Relaxed crystal structures

CaSbO2Cl (P21/m), relaxed in r2SCAN:
{"group": "P2_1/m", "cell": {"a": 6.453, "b": 4.02, "c": 7.62, "beta": 104.85}, "sites": [["Ca", "2e", 0.1837, 0.25, 0.4286], ["Sb", "2e", 0.165, 0.25, 0.9098], ["O", "2e", 0.9667, 0.25, 0.0878], ["O", "2e", 0.9925, 0.25, 0.6572], ["Cl", "2e", 0.5678, 0.25, 0.3285]]}

CaO2 (P2/c), relaxed in r2SCAN:
{"group": "P2/c", "cell": {"a": 6.919, "b": 3.58, "c": 7.035, "beta": 121.15}, "sites": [["Ca", "2e", 0, 0.5987, 0.25], ["Ca", "2f", 0.5, 0.9054, 0.25], ["O", "4g", 0.1023, 0.0949, 0.0916], ["O", "4g", 0.5988, 0.5939, 0.0056]]}

CaO2 (P212121), relaxed in r2SCAN:
{"group": "P2_12_12_1", "cell": {"a": 7.174, "b": 3.576, "c": 5.778}, "sites": [["Ca", "4a", 0.6241, 0.8593, 0.0098], ["O", "4a", 0.4128, 0.3469, 0.0781], ["O", "4a", 0.3359, 0.1348, 0.8774]]}

Ca4OCl6 (P63mc), relaxed in r2SCAN:
{"group": "P6_3mc", "cell": {"a": 9.055, "c": 6.849}, "sites": [["Ca", "2b", "1/3", "2/3", 0.43], ["Ca", "6c", 0.1985, 0.8015, 0.0033], ["O", "2b", "1/3", "2/3", 0.1089], ["Cl", "6c", 0.1371, 0.8629, 0.3873], ["Cl", "6c", 0.4635, 0.5365, 0.7119]]}
